Relaxed surfaces of Hf5RbN6 (P-3m1)

Miller indices refer to the conventional cell with roughly a = 3.2 Å, c = 17.2 Å. A slab's termination, or an adsorbate's site, needn't be the most stable one. Unless it was free, the lattice is the bulk crystal's, which may come from another functional.

A (0001) slab (10 Hf, 12 N and 2 Rb atoms), relaxed in r2SCAN:
24
Lattice="3.2345 0 0 0 5.6023 0 0 0 33.0803" pbc="T T F"
Rb 0 0.081 8.042
N 1.617 4.695 10.246
N 0 1.845 10.296
Hf 0 3.726 11.143
Hf 1.617 0.944 11.225
N 1.617 2.814 12.665
N 0 5.594 12.684
Hf 0 1.874 13.975
Hf 1.617 4.668 13.963
N 1.617 0.933 15.22
N 0 3.736 15.222
Hf 0 0.001 16.538
Hf 1.617 2.8 16.542
N 0 1.868 17.86
N 1.617 4.667 17.858
Hf 1.617 0.927 19.105
Hf 0 3.736 19.117
N 1.617 2.81 20.397
N 0 5.589 20.415
Hf 0 1.857 21.856
Hf 1.617 4.678 21.938
N 1.617 0.956 22.784
N 0 3.708 22.835
Rb 1.617 2.72 25.038

A (01-13) slab (25 Hf, 30 N and 5 Rb atoms), relaxed in r2SCAN with the first 21 atoms held:
60
Lattice="3.2345 0 0 -1.6173 19.1254 0 0 0 28.198" pbc="T T F"
Rb 1.617 8.947 11.989
N 0 6.475 12.159
Hf 1.617 12.709 12.228
N 0 14.407 12.437
Hf 1.617 15.996 12.699
N 0 17.542 12.983
Hf 0 0 13.247
N 1.617 1.584 13.512
Hf 0 3.129 13.795
N 1.617 4.718 14.058
Hf 0 6.417 14.267
N 1.617 12.651 14.336
Rb 0 10.178 14.505
N 1.617 7.706 14.675
Hf 0 13.94 14.744
N 1.617 15.638 14.953
Hf 0 17.227 15.215
N 1.617 18.772 15.499
Hf 1.617 1.231 15.764
N 0 2.815 16.028
Hf 1.617 4.36 16.312
N 0 15.472 8.174
Hf 1.617 16.723 8.377
N 0 18.382 8.512
Rb 0 7.712 8.823
Hf 0 0.729 8.941
N 1.617 2.277 9.014
Hf 0 3.847 9.439
N 1.617 10.183 9.379
N 1.617 5.18 9.598
Hf 0 11.339 9.754
N 1.617 13.222 9.996
Hf 0 14.61 10.03
N 1.617 16.316 10.467
Hf 0 17.966 10.808
N 0 0.37 11.025
Hf 1.617 1.892 11.317
N 0 3.525 11.534
Hf 1.617 5.253 11.735
N 0 11.419 11.823
N 0 5.984 16.601
Hf 1.617 7.724 16.783
N 0 13.871 16.85
N 0 8.983 17.219
Rb 1.617 11.496 17.216
Hf 1.617 15.104 17.292
N 0 16.833 17.46
Hf 1.617 18.489 17.704
N 1.617 0.913 17.971
Hf 0 2.526 18.295
N 1.617 4.097 18.537
Hf 0 5.647 18.683
N 1.617 7.081 19.01
Hf 0 8.942 19.309
N 1.617 15.16 19.414
Hf 0 16.52 19.553
N 1.617 10.093 19.73
N 1.617 18.098 19.985
Hf 1.617 0.46 20.059
Rb 0 12.616 20.309

A (01-13) slab (25 Hf, 30 N and 5 Rb atoms), relaxed in r2SCAN with the first 21 atoms held:
60
Lattice="3.2345 0 0 -1.6173 19.1254 0 0 0 28.2167" pbc="T T F"
N 0 8.936 11.894
Hf 1.617 15.17 11.963
N 0 16.869 12.172
Hf 1.617 18.458 12.434
N 1.617 0.878 12.718
Hf 0 2.462 12.983
N 1.617 4.045 13.247
Hf 0 5.591 13.531
N 1.617 7.18 13.793
Hf 0 8.878 14.002
N 1.617 15.112 14.071
Rb 0 12.64 14.241
N 1.617 10.167 14.411
Hf 0 16.401 14.48
N 1.617 18.1 14.688
Hf 1.617 0.563 14.951
N 0 2.109 15.234
Hf 1.617 3.692 15.499
N 0 5.276 15.764
Hf 1.617 6.822 16.047
N 0 8.411 16.309
Hf 0 0.199 8.165
N 1.617 1.666 8.19
Rb 0 10.186 8.465
Hf 0 3.164 8.682
N 1.617 4.734 8.763
N 1.617 12.692 9.058
Hf 0 6.292 9.16
N 1.617 7.645 9.32
Hf 0 13.843 9.459
N 1.617 15.728 9.722
Hf 0 17.114 9.897
N 1.617 18.761 10.25
Hf 1.617 1.244 10.503
N 0 2.834 10.798
Hf 1.617 4.363 11.055
N 0 5.982 11.256
Hf 1.617 7.711 11.454
N 0 13.884 11.533
Rb 1.617 11.343 11.568
Hf 1.617 10.185 16.513
N 0 16.326 16.581
N 0 11.441 16.945
Rb 1.617 13.955 16.949
Hf 1.617 17.56 17.021
N 1.617 0.157 17.23
Hf 0 1.785 17.406
N 1.617 3.358 17.786
Hf 0 4.999 18.145
N 1.617 6.572 18.257
Hf 0 8.115 18.407
N 1.617 9.551 18.733
Hf 0 11.401 19.035
N 1.617 17.584 19.153
Hf 0 18.939 19.308
N 1.617 12.55 19.461
N 0 1.357 19.682
Hf 1.617 3.006 19.875
Rb 0 15.067 20.037
N 0 4.259 20.063

A (01-12) slab (20 Hf, 24 N and 4 Rb atoms), relaxed in r2SCAN:
48
Lattice="3.2345 0 0 0 18.0706 0 0 0 28.2504" pbc="T T F"
N 1.617 1.725 8.266
Hf 0 2.978 8.577
N 1.617 4.592 8.946
Rb 0 10.021 9.395
Hf 0 6.065 9.53
N 1.617 7.401 9.873
Hf 1.617 0.892 10.121
N 1.617 12.412 10.335
N 0 2.376 10.62
Hf 0 13.492 10.895
Hf 1.617 3.888 11.178
N 1.617 15.301 11.444
N 0 5.496 11.553
Hf 0 16.665 11.802
Hf 1.617 7.177 11.969
N 1.617 0.164 12.379
N 0 8.327 12.598
Rb 1.617 10.753 12.665
Hf 0 1.743 12.798
N 0 13.223 12.961
N 1.617 3.257 13.347
Hf 1.617 14.407 13.569
Hf 0 4.792 13.72
N 0 16.115 13.995
N 1.617 6.297 14.255
Hf 1.617 17.621 14.53
Hf 0 8.006 14.681
N 0 1.085 14.904
N 1.617 9.189 15.29
Hf 1.617 2.599 15.453
Rb 0 11.659 15.586
N 1.617 14.085 15.652
N 0 4.178 15.871
Hf 0 15.236 16.281
Hf 1.617 5.748 16.449
N 1.617 16.917 16.697
N 0 7.112 16.807
Hf 0 0.454 17.073
Hf 1.617 8.921 17.355
N 1.617 1.966 17.63
N 0 10.001 17.915
Hf 0 3.45 18.129
N 0 15.012 18.378
Hf 1.617 16.348 18.72
Rb 1.617 12.392 18.856
N 0 17.821 19.304
Hf 1.617 1.364 19.673
N 0 2.617 19.984

A (01-11) slab (20 Hf, 24 N and 4 Rb atoms), relaxed in r2SCAN with the first 21 atoms held:
48
Lattice="3.2345 0 0 -1.6173 17.4071 0 0 0 28.6191" pbc="T T F"
N 0 14.026 12.17
N 0 1.89 12.256
N 1.617 6.964 12.375
Rb 0 9.38 12.927
Hf 1.617 15.471 12.88
Hf 1.617 3.288 12.974
N 1.617 11.796 13.479
N 0 16.869 13.598
N 0 4.733 13.685
Hf 0 12.912 14.243
Hf 0 0.902 14.31
Hf 1.617 6.299 14.376
N 1.617 14.477 14.934
N 1.617 2.341 15.021
N 0 7.414 15.14
Hf 0 15.922 15.645
Hf 0 3.739 15.739
Rb 1.617 9.83 15.692
N 0 12.246 16.244
N 1.617 5.184 16.449
N 1.617 17.32 16.363
N 1.617 11.109 7.965
Hf 0 12.011 8.646
Hf 0 0.118 9.046
Rb 1.617 8.883 9.318
N 1.617 1.528 9.498
N 1.617 13.678 9.55
Hf 0 14.907 10.113
Hf 0 2.844 10.353
N 0 11.298 10.666
N 1.617 4.309 10.925
N 1.617 16.411 10.889
Hf 1.617 12.35 11.439
Hf 1.617 0.449 11.582
Hf 0 5.703 11.773
Hf 1.617 13.492 16.846
Hf 1.617 1.367 17.205
Hf 0 6.865 17.189
N 0 2.821 17.741
N 0 14.851 17.652
N 1.617 7.904 17.973
Hf 1.617 4.276 18.347
Hf 1.617 16.375 18.304
N 1.617 0.112 18.833
N 0 5.484 19.057
Rb 0 10.256 19.352
Hf 1.617 7.122 19.973
N 0 8.009 20.682
